Relaxed structures: Fm-3m ScS(100) on Pm-3m RuAl(100)

5 cells of ScS(100) on 8 of RuAl(100), with [031] along [011]; the film is strained by +2.4% and +2.4% in the plane and −0.5% along its normal. The learned potential PET-MAD placed the film on the substrate, for up to three pairs of terminations. DFT then relaxed up to 6 Å on each side of the interface, with the rest of the substrate held and the rest of the film rigid, and the same atoms of each slab alone.

The interface (32 Al, 32 Ru, 25 S and 25 Sc atoms), relaxed in r2SCAN+rVV10:
114
Lattice="5.9573 5.9573 0 -5.9573 5.9573 0 0 0 35.84" pbc="T T F"
Al -1.488 1.49 6.558
Al 1.49 1.49 6.558
Al -4.467 4.469 6.558
Al -1.488 4.469 6.558
Al 1.49 4.469 6.558
Al 4.469 4.469 6.558
Al -1.488 7.448 6.558
Al 1.49 7.448 6.558
Ru -2.978 2.977 7.824
Ru 0.001 2.977 7.824
Ru -5.957 5.956 7.824
Ru -2.978 5.956 7.824
Ru 0.001 5.956 7.824
Ru 2.979 5.956 7.824
Ru -2.978 8.934 7.824
Ru 0.001 8.934 7.824
Al -1.488 1.489 9.381
Al -4.467 4.468 9.381
Al -1.488 4.468 9.381
Al 1.49 4.468 9.381
Al -4.467 7.446 9.381
Al -1.488 7.446 9.381
Al 1.49 7.446 9.381
Al -1.488 10.425 9.381
Ru 0 0 10.83
Ru -2.978 2.978 10.83
Ru 0 2.978 10.83
Ru 2.979 2.978 10.83
Ru -2.978 5.957 10.83
Ru 0 5.957 10.83
Ru 2.979 5.957 10.83
Ru 0 8.936 10.83
Al -1.476 1.484 12.307
Al 1.488 1.506 12.302
Al -1.501 4.473 12.307
Al 1.498 4.479 12.31
Al -1.495 7.444 12.301
Al 1.48 7.435 12.309
Al -1.482 10.428 12.301
Al 1.489 10.408 12.302
Ru 0.019 3 13.79
Ru -5.922 5.923 13.81
Ru -3.014 5.992 13.807
Ru -0.021 5.964 13.821
Ru 2.999 5.952 13.818
Ru -0.03 8.92 13.833
Ru 2.959 8.914 13.788
Ru -2.948 8.952 13.831
Al -1.377 1.427 15.154
Al -1.607 4.53 15.154
Al 1.516 1.575 15.28
Al 1.55 4.528 15.259
Al 1.432 7.391 15.263
Al 1.466 10.339 15.282
Al -1.538 7.45 15.398
Al -1.442 10.422 15.397
Ru -0.153 3.163 16.639
Ru 3.137 8.754 16.648
Ru 2.924 3.068 16.845
Ru -0.106 5.787 16.809
Ru -3.123 5.859 16.799
Ru -5.815 6.059 16.796
Ru 3.08 6.124 16.809
Ru 0.051 8.851 16.845
Sc -1.88 7.219 18.578
Sc -1.11 10.673 18.575
Sc 0.332 2.264 18.806
Sc -3.324 3.717 18.811
S -4.473 5.969 18.81
S -0.784 4.716 18.874
Sc 1.482 5.975 18.881
S 3.75 7.226 18.866
S 2.598 3.521 19.073
S 0.366 8.419 19.077
Sc -0.885 4.762 21.421
Sc -4.475 5.971 21.4
S -2.08 7.139 21.438
Sc 3.85 7.18 21.419
S -0.913 10.76 21.437
S 0.276 2.374 21.486
S -3.269 3.61 21.487
Sc 2.677 3.564 21.497
S 1.483 5.971 21.514
Sc 0.287 8.378 21.5
Sc 0.291 2.396 24.078
Sc -3.284 3.588 24.078
S 2.674 3.588 24.078
S -0.901 4.779 24.078
S -4.475 5.971 24.078
Sc 1.482 5.971 24.078
Sc -2.092 7.162 24.078
S 3.865 7.162 24.078
S 0.291 8.354 24.078
Sc -0.901 10.737 24.078
S 0.29 2.393 26.611
S -3.284 3.584 26.611
S 1.482 5.967 26.611
S -2.093 7.159 26.611
S -0.901 10.733 26.611
Sc 2.676 3.586 26.681
Sc -0.898 4.778 26.681
Sc -4.473 5.969 26.681
Sc 3.867 7.161 26.681
Sc 0.293 8.352 26.681
Sc 0.29 2.393 29.065
Sc -3.284 3.584 29.065
Sc 1.482 5.967 29.065
Sc -2.093 7.159 29.065
Sc -0.901 10.733 29.065
S 2.674 3.584 29.342
S -0.901 4.776 29.342
S -4.475 5.967 29.342
S 3.865 7.159 29.342
S 0.291 8.35 29.342

The strained slab of Fm-3m ScS(100) alone (25 S and 25 Sc atoms), relaxed in r2SCAN+rVV10:
50
Lattice="5.9573 5.9573 0 -5.9573 5.9573 0 0 0 24" pbc="T T F"
S 2.676 3.591 6.688
S -0.898 4.782 6.688
S -4.473 5.974 6.688
S 3.868 7.165 6.688
S 0.293 8.357 6.688
Sc 0.293 2.399 7.002
Sc -3.281 3.591 7.002
Sc 1.484 5.973 7.002
Sc -2.091 7.165 7.002
Sc -0.898 10.739 7.002
Sc 2.676 3.591 9.342
Sc -0.898 4.783 9.342
Sc -4.472 5.975 9.342
Sc 3.869 7.167 9.342
Sc 0.295 8.358 9.342
S 0.294 2.401 9.46
S -3.28 3.592 9.46
S 1.485 5.975 9.46
S -2.089 7.166 9.46
S -0.898 10.741 9.46
Sc 0.294 2.404 12.004
Sc -3.28 3.595 12.004
S 2.677 3.595 12.004
S -0.897 4.787 12.004
S -4.471 5.978 12.004
Sc 1.486 5.978 12.004
Sc -2.088 7.17 12.004
S 3.869 7.17 12.004
S 0.294 8.361 12.004
Sc -0.897 10.744 12.004
S 0.294 2.4 14.537
S -3.28 3.592 14.537
S 1.485 5.974 14.537
S -2.089 7.166 14.537
S -0.898 10.74 14.537
Sc 2.68 3.594 14.607
Sc -0.895 4.785 14.607
Sc -4.469 5.977 14.607
Sc 3.871 7.168 14.607
Sc 0.297 8.36 14.607
Sc 0.294 2.4 16.991
Sc -3.28 3.591 16.991
Sc 1.485 5.974 16.991
Sc -2.089 7.166 16.991
Sc -0.898 10.74 16.991
S 2.677 3.591 17.267
S -0.897 4.783 17.267
S -4.471 5.974 17.267
S 3.869 7.166 17.267
S 0.295 8.357 17.267
